Relaxed structures from a DFT study of the fcc Rh(111) / about 10 Å of melt-quenched W2C / fcc Rh(111) junction

They can include metastable forms and reference structures, such as a clean host or a free molecule. Learned potentials proposed many of the starting structures, and made any amorphous part.

The stack (C20Rh120W40), relaxed in r2SCAN under constraints:
180
Lattice="9.3096 0 0 -4.6548 8.0623 0 0 0 44" pbc="T T F"
Rh 3.103 0 6.5
Rh 7.758 0 6.5
Rh 0.776 1.344 6.5
Rh 5.431 1.344 6.5
Rh -1.552 2.687 6.5
Rh 3.103 2.687 6.5
Rh 0.776 4.031 6.5
Rh 5.431 4.031 6.5
Rh -1.552 5.375 6.5
Rh 3.103 5.375 6.5
Rh -3.879 6.719 6.5
Rh 0.776 6.719 6.5
Rh 1.552 0 8.694
Rh 6.206 0 8.694
Rh -0.776 1.344 8.694
Rh 3.879 1.344 8.694
Rh 1.552 2.687 8.694
Rh 6.206 2.687 8.694
Rh -0.776 4.031 8.694
Rh 3.879 4.031 8.694
Rh -3.103 5.375 8.694
Rh 1.552 5.375 8.694
Rh -0.776 6.719 8.694
Rh 3.879 6.719 8.694
Rh 4.649 0.001 10.847
Rh 6.982 1.343 10.86
Rh 2.324 1.352 10.858
Rh -0.011 2.691 10.863
Rh 4.662 2.692 10.868
Rh 2.333 4.029 10.864
Rh 6.98 4.033 10.865
Rh 0.005 5.371 10.853
Rh 4.658 5.368 10.872
Rh -2.329 6.712 10.856
Rh 2.339 6.719 10.852
Rh -4.643 8.057 10.859
Rh 3.083 0.018 13.029
Rh 7.802 0.002 13.046
Rh 5.419 1.337 13.046
Rh 0.764 1.394 13.042
Rh 0.79 6.723 13.01
Rh 3.134 2.687 13.077
Rh 7.722 2.676 13.073
Rh 0.791 4.023 13.06
Rh 5.424 4.035 13.117
Rh -1.531 5.372 13.051
Rh 3.093 5.367 13.076
Rh 5.423 6.691 13.063
Rh 1.446 0.025 15.163
Rh -0.744 6.761 15.216
Rh 1.589 8.043 15.158
Rh 1.581 2.674 15.316
Rh 6.176 2.657 15.321
Rh -0.748 3.982 15.304
Rh -3.071 5.399 15.295
Rh 1.485 5.388 15.295
Rh 3.828 1.323 15.428
Rh 8.507 1.367 15.441
Rh 3.862 6.66 15.413
Rh 3.843 4.035 15.523
W -2.296 7.452 17.34
W 5.346 0.259 17.376
W -0.252 5.446 17.42
C -2.309 5.344 17.498
W 0.562 2.597 17.571
W 7.188 3.292 17.566
W 5.005 5.359 17.608
W 4.236 8.031 17.582
W 3.614 2.711 17.687
W 2.358 5.367 17.686
C 5.49 2.08 18.354
C 1.379 0.815 18.515
C 2.45 7.333 18.498
C -0.635 7.202 18.562
C 2.152 3.524 18.812
W 6.97 1.174 19.439
C -0.911 2.692 19.352
W 5.219 3.619 19.769
W -2.044 5.706 19.763
W 0.934 6.842 19.838
W 0.528 4.125 19.894
W 4.029 6.539 19.889
W 2.919 0.2 20.015
W 0.3 1.193 20.292
C 3.861 4.646 20.82
W 2.719 2.814 20.901
W -1.905 3.336 21.31
W 5.193 1.217 21.4
C 1.794 0.97 21.627
C -2.744 5.172 21.794
W 2.303 5.365 21.913
C 1.201 7.22 21.859
W -0.588 5.985 22.045
W -3.354 7.125 22.287
W 3.244 7.942 22.264
C -0.697 1.803 22.45
W 4.774 4 22.652
W 0.487 3.437 22.865
C 2.556 3.507 23.122
C 3.858 6.039 23.165
W 2.947 1.3 23.272
C 4.918 1.944 23.485
C -1.385 7.206 23.659
W 0.713 7.9 23.722
W 6.94 2.195 23.758
W -2.103 5.037 23.931
C 0.076 5.024 24.084
W 0.103 1.036 24.355
W 2.206 5.031 24.741
W 4.713 5.835 25.04
W -2.487 7.703 25.411
W 2.142 2.535 25.567
W 2.613 7.865 25.625
W 4.655 1.623 25.663
C 7.773 1.838 25.72
W -0.36 3.525 25.654
C 3.879 3.846 25.692
W -0.097 6.423 25.654
C 4.804 7.66 25.931
W 6.129 3.781 25.951
Rh 3.129 3.908 27.641
Rh 0.788 7.925 27.628
Rh 3.043 1.172 27.673
Rh 0.742 5.192 27.703
Rh 7.745 1.261 27.761
Rh 3.07 6.526 27.786
Rh -1.566 6.587 27.789
Rh -3.911 7.914 27.83
Rh 0.79 2.55 27.852
Rh 5.396 5.273 27.914
Rh 5.376 2.457 28.007
Rh -1.562 3.914 27.953
Rh 1.54 3.867 30.048
Rh 1.541 6.555 30.005
Rh -0.796 7.903 30.02
Rh 3.841 7.9 30.032
Rh 1.518 1.178 30.065
Rh 6.2 1.175 30.081
Rh -0.802 2.53 30.095
Rh 3.826 2.535 30.072
Rh 6.173 3.887 30.14
Rh -0.782 5.237 30.063
Rh 3.861 5.201 30.09
Rh -3.128 6.566 30.091
Rh 4.626 1.178 32.243
Rh 2.301 5.214 32.246
Rh -0.011 6.565 32.246
Rh -0.028 1.182 32.254
Rh 2.301 2.526 32.264
Rh 6.956 2.53 32.28
Rh -0.016 3.876 32.274
Rh 4.623 3.869 32.285
Rh -2.338 5.229 32.27
Rh 4.627 6.569 32.272
Rh -2.344 7.907 32.263
Rh 2.3 7.897 32.255
Rh 3.08 1.187 34.428
Rh 7.735 1.187 34.428
Rh 0.753 2.531 34.428
Rh 5.408 2.531 34.428
Rh -1.574 3.875 34.428
Rh 3.08 3.875 34.428
Rh 0.753 5.218 34.428
Rh 5.408 5.218 34.428
Rh -1.574 6.562 34.428
Rh 3.08 6.562 34.428
Rh -3.902 7.906 34.428
Rh 0.753 7.906 34.428
Rh 1.529 1.187 36.623
Rh 6.184 1.187 36.623
Rh -0.799 2.531 36.623
Rh 3.856 2.531 36.623
Rh 1.529 3.875 36.623
Rh 6.184 3.875 36.623
Rh -0.799 5.218 36.623
Rh 3.856 5.218 36.623
Rh -3.126 6.562 36.623
Rh 1.529 6.562 36.623
Rh -0.799 7.906 36.623
Rh 3.856 7.906 36.623

The stack (C20Rh120W40), relaxed in r2SCAN under constraints:
180
Lattice="9.3096 0 0 -4.6548 8.0623 0 0 0 44" pbc="T T F"
Rh 3.103 0 6.5
Rh 7.758 0 6.5
Rh 0.776 1.344 6.5
Rh 5.431 1.344 6.5
Rh -1.552 2.687 6.5
Rh 3.103 2.687 6.5
Rh 0.776 4.031 6.5
Rh 5.431 4.031 6.5
Rh -1.552 5.375 6.5
Rh 3.103 5.375 6.5
Rh -3.879 6.719 6.5
Rh 0.776 6.719 6.5
Rh 1.552 0 8.694
Rh 6.206 0 8.694
Rh -0.776 1.344 8.694
Rh 3.879 1.344 8.694
Rh 1.552 2.687 8.694
Rh 6.206 2.687 8.694
Rh -0.776 4.031 8.694
Rh 3.879 4.031 8.694
Rh -3.103 5.375 8.694
Rh 1.552 5.375 8.694
Rh -0.776 6.719 8.694
Rh 3.879 6.719 8.694
Rh 0.003 2.682 10.85
Rh 4.659 2.686 10.849
Rh 2.334 4.029 10.846
Rh -0.003 5.382 10.848
Rh 2.327 1.341 10.852
Rh 6.987 1.334 10.863
Rh -2.33 4.036 10.87
Rh 4.66 5.389 10.868
Rh -2.339 6.722 10.872
Rh 2.325 6.712 10.853
Rh -4.654 8.06 10.859
Rh -0.008 8.059 10.874
Rh 0.78 1.334 13.047
Rh 5.434 1.342 13.048
Rh 3.109 2.664 13.025
Rh 7.755 2.686 13.037
Rh 0.775 4.047 13.008
Rh 3.089 0.001 13.113
Rh 5.431 4.036 13.051
Rh -1.557 5.388 13.057
Rh 3.116 5.394 13.065
Rh -3.876 6.748 13.125
Rh 0.772 6.715 13.058
Rh 3.117 8.048 13.07
Rh 1.551 2.73 15.215
Rh -0.751 4.032 15.242
Rh 3.841 4.009 15.216
Rh 3.916 1.313 15.296
Rh 8.531 1.29 15.271
Rh 6.221 2.674 15.286
Rh 1.583 5.338 15.251
Rh -3.116 5.417 15.338
Rh -0.784 6.735 15.345
Rh 1.591 8.036 15.315
Rh 3.903 6.654 15.525
Rh 1.583 0.102 15.868
C 0.574 1.787 16.704
W 5.195 4.031 17.333
W 2.991 2.499 17.433
W -1.453 2.614 17.402
W -1.55 5.336 17.362
W 0.909 6.588 17.376
W 5.48 1.281 17.462
W 0.79 3.985 17.559
W 3.128 7.901 17.667
W 5.468 6.61 17.825
W -1.344 7.901 18.267
W 0.696 1.144 18.664
C 6.257 3 18.717
W 3.182 5.266 18.721
C 2.711 1.543 19.314
C 1.096 5.356 19.252
C -1.961 6.037 19.284
C -0.202 2.802 19.601
W 4.55 2.603 19.849
W 0.969 7.56 19.91
W 7.316 1.778 19.982
W 1.815 3.261 20.105
W 5.751 4.925 20.177
C -1.11 6.843 20.18
W 4.042 7.336 20.31
W -0.622 4.689 20.456
C 3.697 4.409 20.759
W 3.342 0.611 21.139
C 5.546 1.277 21.237
W 1.978 5.655 21.306
C 5.489 6.542 21.503
W 0.226 1.607 21.68
C -3.254 7.879 21.709
W 6.729 3.321 22.265
W 7.225 0.251 22.466
W -2.121 6.035 22.525
W 2.748 3.18 22.663
W 4.212 5.488 22.806
W 0.061 4.011 23.034
C 4.801 3.534 23.243
W 4.996 1.477 23.301
C 1.879 5.204 23.263
C 1.1 2.212 23.537
W 0.331 6.791 23.456
W 2.402 0.483 23.613
C -1.747 4.518 23.912
C 3.572 7.276 23.925
W -0.274 1.05 24.569
W 4.352 3.522 25.286
W 1.935 5.128 25.262
W -2.052 6.205 25.34
W 6.647 0.08 25.376
W 7.234 3.181 25.446
C -3.349 7.948 25.42
C 5.615 1.848 25.516
W 1.841 2.567 25.509
W 4.42 6.393 25.547
C 0.274 6.634 25.493
W 3.934 0.594 25.717
C 5.815 4.825 25.985
Rh 1.024 0.779 27.33
Rh 0.98 6.234 27.388
Rh -1.288 4.802 27.548
Rh 8.055 2.088 27.598
Rh 0.989 3.513 27.638
Rh 3.318 4.878 27.565
Rh 3.339 7.531 27.643
Rh 5.673 0.87 27.739
Rh 3.326 2.16 27.681
Rh 5.66 3.517 27.676
Rh 5.706 6.161 27.789
Rh -1.346 7.486 27.806
Rh 0.239 4.894 29.847
Rh 2.571 6.215 29.821
Rh 2.556 0.834 29.89
Rh 7.242 0.841 29.909
Rh 0.268 2.179 29.853
Rh 4.909 2.199 29.923
Rh 2.556 3.541 29.898
Rh 7.261 3.506 29.872
Rh 4.902 4.861 29.928
Rh 0.257 7.563 29.904
Rh 4.908 7.562 29.89
Rh -2.071 6.176 29.98
Rh 4.12 0.843 32.099
Rh 8.783 0.836 32.083
Rh 1.794 2.186 32.078
Rh 6.457 2.183 32.097
Rh -0.516 3.524 32.086
Rh 4.117 3.53 32.091
Rh 1.797 4.88 32.071
Rh 6.457 4.852 32.108
Rh -0.515 6.22 32.1
Rh 4.124 6.213 32.085
Rh -2.856 7.557 32.099
Rh 1.802 7.556 32.083
Rh 1.022 0.836 34.255
Rh 5.677 0.836 34.255
Rh 3.35 2.18 34.255
Rh 8.005 2.18 34.255
Rh 1.022 3.524 34.255
Rh 5.677 3.524 34.255
Rh -1.305 4.867 34.255
Rh 3.35 4.867 34.255
Rh 1.022 6.211 34.255
Rh 5.677 6.211 34.255
Rh -1.305 7.555 34.255
Rh 3.35 7.555 34.255
Rh 2.574 0.836 36.45
Rh 7.229 0.836 36.45
Rh 0.247 2.18 36.45
Rh 4.901 2.18 36.45
Rh 2.574 3.524 36.45
Rh 7.229 3.524 36.45
Rh 0.247 4.867 36.45
Rh 4.901 4.867 36.45
Rh -2.081 6.211 36.45
Rh 2.574 6.211 36.45
Rh 0.247 7.555 36.45
Rh 4.901 7.555 36.45

The stack (C20Rh120W40), relaxed in r2SCAN under constraints:
180
Lattice="9.3096 0 0 -4.6548 8.0623 0 0 0 44" pbc="T T F"
Rh 3.103 0 6.5
Rh 7.758 0 6.5
Rh 0.776 1.344 6.5
Rh 5.431 1.344 6.5
Rh -1.552 2.687 6.5
Rh 3.103 2.687 6.5
Rh 0.776 4.031 6.5
Rh 5.431 4.031 6.5
Rh -1.552 5.375 6.5
Rh 3.103 5.375 6.5
Rh -3.879 6.719 6.5
Rh 0.776 6.719 6.5
Rh 1.552 0 8.694
Rh 6.206 0 8.694
Rh -0.776 1.344 8.694
Rh 3.879 1.344 8.694
Rh 1.552 2.687 8.694
Rh 6.206 2.687 8.694
Rh -0.776 4.031 8.694
Rh 3.879 4.031 8.694
Rh -3.103 5.375 8.694
Rh 1.552 5.375 8.694
Rh -0.776 6.719 8.694
Rh 3.879 6.719 8.694
Rh 6.989 1.338 10.846
Rh 4.645 2.682 10.837
Rh 2.33 1.334 10.88
Rh 0.009 2.68 10.853
Rh -2.327 4.034 10.853
Rh 2.328 4.033 10.87
Rh -0.001 5.374 10.861
Rh 4.649 5.384 10.855
Rh -2.331 6.722 10.878
Rh 2.325 6.718 10.852
Rh -4.646 8.052 10.857
Rh -0.01 8.053 10.863
Rh 5.423 1.344 12.995
Rh -1.533 2.685 13.021
Rh 5.418 4.03 12.996
Rh 0.782 1.337 13.063
Rh 3.108 2.681 13.079
Rh 0.78 4.027 13.054
Rh -1.55 5.386 13.066
Rh 3.099 5.407 13.06
Rh -3.892 6.746 13.114
Rh 0.77 6.723 13.053
Rh 3.134 8.056 13.06
Rh 3.108 0.007 13.154
Rh 6.282 0.011 15.159
Rh 6.21 2.695 15.181
Rh 6.14 5.335 15.174
Rh -0.755 1.339 15.319
Rh 1.587 2.695 15.284
Rh -0.798 4.046 15.258
Rh 3.855 4.077 15.259
Rh 1.546 5.381 15.304
Rh -0.799 6.705 15.433
Rh 1.568 0.016 15.475
Rh 3.953 1.375 15.462
Rh 3.891 6.762 15.842
C 5.736 1.193 16.685
C 1.751 3.271 17.159
W 7.56 2.702 17.396
W 1.168 7.008 17.415
W 4.932 3.19 17.459
W -2.878 5.849 17.498
C -0.824 6.336 17.547
W 0.642 1.49 17.552
W 2.936 4.993 17.588
W 3.248 0.261 17.721
W 0.15 4.455 17.737
C -3.279 7.704 18.348
C 4.88 5.04 18.619
W 4.059 7.193 18.781
W 6.1 1.035 18.928
C 8.246 1.304 18.889
C 4.168 1.784 18.851
W 2.424 2.795 19.092
W 6.308 3.919 19.745
W -0.995 5.99 19.726
W -0.306 3.053 20.036
W 1.563 6.436 20.126
W 1.815 0.238 20.356
W 3.925 4.929 20.548
W 4.494 2.06 20.92
C 4.682 7.047 20.938
C 5.944 0.337 20.986
W 8.002 0.721 20.998
C -1.579 4.515 21.139
W 2.041 3.068 21.695
C 2.157 5.216 21.685
W -0.485 7.568 21.735
W -3.008 5.895 21.99
C -0.062 2.359 22.066
W 0.143 4.989 22.288
C -2.31 7.952 22.482
W 7.394 3.17 22.827
W 3.496 6.58 22.798
W 0.573 0.592 23.006
W 4.664 3.768 22.953
W 6.047 0.981 23.101
C 0.435 6.732 23.494
C 2.696 3.411 23.618
W 3.281 1.39 23.839
C 1.746 7.04 24.022
W 0.701 3.002 24.141
W -1.556 6.68 24.139
C 4.448 7.682 24.604
W 5.218 5.567 24.837
W 7.977 1.403 25.447
W 5.49 2.739 25.398
W 0.677 5.47 25.376
W 3.065 3.949 25.499
W -1.651 4.24 25.475
W 5.277 0.136 25.574
W 1.538 0.226 25.738
W 3.012 6.755 25.71
C 3.475 1.49 25.97
C -2.403 6.243 26.041
C 0.363 3.303 26.128
Rh 3.73 0.149 27.678
Rh 6.135 1.432 27.652
Rh -0.903 2.796 27.658
Rh 3.776 2.757 27.652
Rh 1.415 4.125 27.669
Rh 6.087 4.1 27.694
Rh 3.733 5.438 27.731
Rh -0.921 5.526 27.655
Rh 1.386 6.816 27.72
Rh 8.434 0.104 27.753
Rh -3.259 6.767 27.825
Rh 1.401 1.464 27.91
Rh 6.86 2.809 29.941
Rh 2.195 0.096 30.021
Rh 6.866 0.099 29.971
Rh 4.546 1.434 29.981
Rh -0.123 1.457 30.017
Rh 2.227 2.808 30.008
Rh 4.542 4.111 29.984
Rh -0.129 4.152 29.973
Rh -2.444 5.468 30.015
Rh 2.217 5.472 29.975
Rh -0.141 6.839 29.965
Rh 4.535 6.805 30.012
Rh 0.641 0.106 32.206
Rh 5.315 0.104 32.18
Rh 2.981 1.448 32.187
Rh 7.628 1.457 32.166
Rh 0.649 2.807 32.188
Rh 5.304 2.782 32.179
Rh -1.674 4.136 32.186
Rh 2.98 4.141 32.187
Rh 0.655 5.487 32.172
Rh 5.303 5.477 32.197
Rh -1.673 6.828 32.182
Rh 2.972 6.828 32.193
Rh 3.754 0.106 34.349
Rh 8.409 0.106 34.349
Rh 1.427 1.449 34.349
Rh 6.082 1.449 34.349
Rh -0.9 2.793 34.349
Rh 3.754 2.793 34.349
Rh 1.427 4.137 34.349
Rh 6.082 4.137 34.349
Rh -0.9 5.481 34.349
Rh 3.754 5.481 34.349
Rh -3.228 6.824 34.349
Rh 1.427 6.824 34.349
Rh 2.203 0.106 36.543
Rh 6.858 0.106 36.543
Rh -0.125 1.449 36.543
Rh 4.53 1.449 36.543
Rh 2.203 2.793 36.543
Rh 6.858 2.793 36.543
Rh -0.125 4.137 36.543
Rh 4.53 4.137 36.543
Rh -2.452 5.481 36.543
Rh 2.203 5.481 36.543
Rh -0.125 6.824 36.543
Rh 4.53 6.824 36.543

One of the parted halves (C20Rh72W40), relaxed in r2SCAN with the first 24 atoms held:
132
Lattice="9.3096 0 0 -4.6548 8.0623 0 0 0 44" pbc="T T F"
Rh 3.08 1.187 34.428
Rh 7.735 1.187 34.428
Rh 0.753 2.531 34.428
Rh 5.408 2.531 34.428
Rh -1.574 3.875 34.428
Rh 3.08 3.875 34.428
Rh 0.753 5.218 34.428
Rh 5.408 5.218 34.428
Rh -1.574 6.562 34.428
Rh 3.08 6.562 34.428
Rh -3.902 7.906 34.428
Rh 0.753 7.906 34.428
Rh 1.529 1.187 36.623
Rh 6.184 1.187 36.623
Rh -0.799 2.531 36.623
Rh 3.856 2.531 36.623
Rh 1.529 3.875 36.623
Rh 6.184 3.875 36.623
Rh -0.799 5.218 36.623
Rh 3.856 5.218 36.623
Rh -3.126 6.562 36.623
Rh 1.529 6.562 36.623
Rh -0.799 7.906 36.623
Rh 3.856 7.906 36.623
Rh 5.426 5.06 14.924
Rh -1.603 6.376 15.222
Rh -1.618 3.716 15.343
Rh 0.72 7.748 15.28
Rh -3.962 7.761 15.3
Rh 0.758 5.087 15.395
Rh 3.071 6.343 15.372
Rh 2.992 3.651 15.543
Rh 0.698 2.367 15.559
Rh 7.66 1.079 15.657
Rh 5.359 2.397 15.75
Rh 3.046 0.987 15.812
W 4.645 4.876 17.157
W -2.891 6.822 17.348
W -0.789 5.095 17.38
W 3.764 7.555 17.471
W 5.07 0.222 17.574
W 1.976 5.207 17.619
W 7.227 2.742 17.683
W 0.582 2.085 17.872
W 3.528 2.524 17.871
C 6.509 4.751 18.171
C -1.027 6.957 18.339
C 2.062 7.081 18.538
C 0.726 0.178 18.696
C 5.468 1.886 18.749
C 1.972 3.444 18.805
W 2.664 0.369 19.444
C -0.931 2.344 19.534
W 7.047 0.76 19.689
W 5.313 3.727 19.711
W 0.48 6.632 19.757
W 0.357 3.992 19.907
W 4.513 6.624 19.902
W -2.069 5.694 19.959
C 3.849 4.722 20.623
W 2.701 2.894 20.796
W 0.29 1.208 20.853
W 4.944 1.309 21.146
C 2.365 0.737 21.388
W 7.396 3.243 21.374
C 1.161 7.285 21.625
W 2.334 5.437 21.764
C -2.568 5.137 21.946
W -0.424 5.796 22.223
W -3.306 7.036 22.421
W 3.226 7.901 22.373
C -0.772 1.827 22.591
W 4.738 4.026 22.562
W 0.559 3.399 22.889
C 2.622 3.595 22.946
C 3.989 6.037 23.049
W 2.871 1.39 23.246
C 4.865 1.954 23.34
W 0.695 7.958 23.545
C -1.359 7.215 23.622
W 6.869 2.191 23.839
W -2.12 5.036 24.043
C 0.033 4.905 24.236
W 0.126 1.018 24.394
W 2.226 5.023 24.582
W 4.714 5.836 25.033
W -2.442 7.705 25.416
W 4.593 1.564 25.62
W 2.123 2.538 25.639
W -0.043 6.493 25.576
W 2.569 7.827 25.578
C 7.769 1.784 25.721
W -0.366 3.479 25.716
C 3.827 3.852 25.663
W 6.069 3.74 25.983
C 4.808 7.635 25.951
Rh 0.784 7.913 27.604
Rh 3.046 1.16 27.696
Rh 7.743 1.244 27.75
Rh 3.139 3.913 27.662
Rh 0.733 5.192 27.686
Rh -1.555 6.574 27.748
Rh 3.074 6.527 27.769
Rh -3.904 7.913 27.83
Rh 0.799 2.549 27.902
Rh 5.392 5.28 27.92
Rh 5.363 2.427 28.001
Rh -1.573 3.91 27.968
Rh 1.541 6.556 29.997
Rh -0.795 7.896 30.015
Rh 3.841 7.899 30.027
Rh 1.518 1.175 30.08
Rh 6.201 1.172 30.082
Rh -0.807 2.528 30.099
Rh 3.825 2.532 30.076
Rh 1.541 3.877 30.052
Rh 6.165 3.881 30.138
Rh -0.781 5.235 30.061
Rh 3.86 5.205 30.09
Rh -3.122 6.565 30.085
Rh 4.627 1.175 32.244
Rh 2.303 5.216 32.246
Rh -0.01 6.565 32.245
Rh -0.029 1.18 32.256
Rh 2.302 2.525 32.268
Rh 6.955 2.529 32.281
Rh -0.016 3.876 32.275
Rh 4.623 3.869 32.286
Rh -2.337 5.227 32.268
Rh 4.63 6.569 32.273
Rh -2.343 7.905 32.264
Rh 2.301 7.896 32.255

One of the parted halves (C20Rh72W40), relaxed in r2SCAN with the first 24 atoms held:
132
Lattice="9.3096 0 0 -4.6548 8.0623 0 0 0 44" pbc="T T F"
Rh 1.022 0.836 34.255
Rh 5.677 0.836 34.255
Rh 3.35 2.18 34.255
Rh 8.005 2.18 34.255
Rh 1.022 3.524 34.255
Rh 5.677 3.524 34.255
Rh -1.305 4.867 34.255
Rh 3.35 4.867 34.255
Rh 1.022 6.211 34.255
Rh 5.677 6.211 34.255
Rh -1.305 7.555 34.255
Rh 3.35 7.555 34.255
Rh 2.574 0.836 36.45
Rh 7.229 0.836 36.45
Rh 0.247 2.18 36.45
Rh 4.901 2.18 36.45
Rh 2.574 3.524 36.45
Rh 7.229 3.524 36.45
Rh 0.247 4.867 36.45
Rh 4.901 4.867 36.45
Rh -2.081 6.211 36.45
Rh 2.574 6.211 36.45
Rh 0.247 7.555 36.45
Rh 4.901 7.555 36.45
Rh 1.555 2.725 15.196
Rh 3.859 3.937 15.23
Rh -0.755 4.042 15.208
Rh 3.958 1.301 15.328
Rh 8.532 1.26 15.28
Rh 6.23 2.674 15.285
Rh 1.593 5.333 15.286
Rh -0.741 6.711 15.348
Rh -3.106 5.43 15.386
Rh 1.62 8.021 15.355
Rh 3.908 6.62 15.694
Rh 1.635 0.079 16.055
C 0.565 1.76 16.618
W -1.461 2.645 17.349
W 5.192 4.048 17.323
W -1.526 5.355 17.334
W 5.473 1.283 17.412
W 3.01 2.487 17.403
W 0.851 4.026 17.395
W 0.893 6.608 17.378
W 3.119 7.907 17.692
W -3.805 6.605 17.909
W -1.337 7.927 18.345
W 0.675 1.195 18.614
C 6.253 2.987 18.69
W 3.175 5.279 18.736
C 1.087 5.327 19.234
C 2.694 1.57 19.325
C -1.972 6.04 19.28
C -0.197 2.768 19.677
W 4.544 2.605 19.84
W 0.971 7.565 19.924
W 7.315 1.79 19.967
W 1.795 3.28 20.084
W 5.742 4.924 20.192
C -1.108 6.836 20.203
W 4.048 7.357 20.333
W -0.642 4.694 20.444
C 3.694 4.404 20.759
W 3.348 0.618 21.154
C 5.549 1.287 21.235
W 1.969 5.658 21.302
C 5.49 6.54 21.516
W 0.234 1.607 21.683
C -3.252 7.879 21.72
W 6.739 3.317 22.261
W 7.233 0.26 22.466
W -2.112 6.037 22.525
W 2.751 3.181 22.644
W 4.202 5.491 22.811
W 0.069 4.02 23.028
C 4.804 3.539 23.24
W 5.001 1.486 23.304
C 1.887 5.214 23.259
C 1.105 2.22 23.538
W 0.335 6.801 23.453
W 2.406 0.493 23.617
C -1.74 4.518 23.908
C 3.573 7.285 23.928
W -0.269 1.055 24.57
W 4.355 3.528 25.283
W 1.939 5.135 25.257
W -2.045 6.209 25.337
W 6.649 0.086 25.379
W 7.236 3.185 25.444
C -3.345 7.953 25.422
C 5.616 1.853 25.514
W 1.844 2.576 25.51
W 4.427 6.398 25.545
C 0.277 6.641 25.492
W 3.936 0.598 25.719
C 5.821 4.828 25.982
Rh 1.027 0.781 27.331
Rh 0.983 6.236 27.386
Rh -1.286 4.804 27.548
Rh 8.057 2.088 27.592
Rh 0.99 3.514 27.641
Rh 3.321 4.879 27.561
Rh 3.341 7.531 27.643
Rh 5.674 0.871 27.742
Rh 3.328 2.162 27.683
Rh 5.661 3.519 27.674
Rh 5.708 6.163 27.789
Rh -1.344 7.487 27.806
Rh 0.24 4.895 29.847
Rh 2.571 6.216 29.82
Rh 2.557 0.834 29.89
Rh 7.243 0.842 29.91
Rh 0.268 2.181 29.853
Rh 4.91 2.2 29.924
Rh 2.556 3.542 29.898
Rh 7.262 3.507 29.871
Rh 4.903 4.862 29.927
Rh 0.258 7.564 29.905
Rh 4.909 7.563 29.89
Rh -2.071 6.177 29.981
Rh 4.121 0.844 32.099
Rh 8.784 0.837 32.083
Rh 1.794 2.186 32.078
Rh 6.458 2.184 32.097
Rh -0.515 3.524 32.086
Rh 4.118 3.53 32.091
Rh 1.798 4.88 32.071
Rh 6.458 4.852 32.108
Rh -0.514 6.221 32.1
Rh 4.125 6.214 32.085
Rh -2.855 7.557 32.098
Rh 1.803 7.557 32.083

One of the parted halves (Rh48), relaxed in r2SCAN with the first 24 atoms held:
48
Lattice="9.3096 0 0 -4.6548 8.0623 0 0 0 44" pbc="T T F"
Rh 3.103 0 6.5
Rh 7.758 0 6.5
Rh 0.776 1.344 6.5
Rh 5.431 1.344 6.5
Rh -1.552 2.687 6.5
Rh 3.103 2.687 6.5
Rh 0.776 4.031 6.5
Rh 5.431 4.031 6.5
Rh -1.552 5.375 6.5
Rh 3.103 5.375 6.5
Rh -3.879 6.719 6.5
Rh 0.776 6.719 6.5
Rh 1.552 0 8.694
Rh 6.206 0 8.694
Rh -0.776 1.344 8.694
Rh 3.879 1.344 8.694
Rh 1.552 2.687 8.694
Rh 6.206 2.687 8.694
Rh -0.776 4.031 8.694
Rh 3.879 4.031 8.694
Rh -3.103 5.375 8.694
Rh 1.552 5.375 8.694
Rh -0.776 6.719 8.694
Rh 3.879 6.719 8.694
Rh 0 0 10.843
Rh 4.655 0 10.843
Rh 2.328 1.344 10.843
Rh 6.982 1.344 10.843
Rh 0 2.687 10.843
Rh 4.655 2.687 10.844
Rh -2.327 4.031 10.843
Rh 2.328 4.031 10.843
Rh 0 5.375 10.844
Rh 4.655 5.375 10.843
Rh -2.327 6.719 10.843
Rh 2.328 6.719 10.843
Rh 3.102 0 13.006
Rh 7.757 0 13.006
Rh 0.774 1.344 13.006
Rh 5.429 1.344 13.006
Rh 3.102 2.688 13.006
Rh 7.757 2.688 13.005
Rh 0.775 4.031 13.006
Rh 5.43 4.031 13.005
Rh -1.553 5.375 13.006
Rh 3.102 5.375 13.006
Rh 0.775 6.719 13.006
Rh 5.429 6.719 13.006

One of the parted halves (Rh48, net moment 0.6 μB), relaxed in r2SCAN with the first 24 atoms held:
48
Lattice="9.3096 0 0 -4.6548 8.0623 0 0 0 44" pbc="T T F"
Rh 3.103 0 6.5
Rh 7.758 0 6.5
Rh 0.776 1.344 6.5
Rh 5.431 1.344 6.5
Rh -1.552 2.687 6.5
Rh 3.103 2.687 6.5
Rh 0.776 4.031 6.5
Rh 5.431 4.031 6.5
Rh -1.552 5.375 6.5
Rh 3.103 5.375 6.5
Rh -3.879 6.719 6.5
Rh 0.776 6.719 6.5
Rh 1.552 0 8.694
Rh 6.206 0 8.694
Rh -0.776 1.344 8.694
Rh 3.879 1.344 8.694
Rh 1.552 2.687 8.694
Rh 6.206 2.687 8.694
Rh -0.776 4.031 8.694
Rh 3.879 4.031 8.694
Rh -3.103 5.375 8.694
Rh 1.552 5.375 8.694
Rh -0.776 6.719 8.694
Rh 3.879 6.719 8.694
Rh 0 0 10.857
Rh 4.654 0 10.857
Rh 2.327 1.344 10.857
Rh 6.982 1.344 10.857
Rh 0 2.687 10.857
Rh 4.654 2.688 10.857
Rh -2.328 4.031 10.857
Rh 2.327 4.031 10.857
Rh 0 5.374 10.857
Rh 4.655 5.375 10.857
Rh -2.328 6.719 10.857
Rh 2.327 6.719 10.857
Rh 3.104 -0.001 13.021
Rh 7.759 0 13.022
Rh 0.776 1.343 13.021
Rh 5.431 1.344 13.022
Rh -1.551 2.688 13.021
Rh 3.104 2.688 13.022
Rh 0.777 4.031 13.022
Rh 5.432 4.031 13.021
Rh -1.551 5.374 13.021
Rh 3.104 5.375 13.021
Rh -3.878 6.719 13.021
Rh 0.777 6.718 13.021
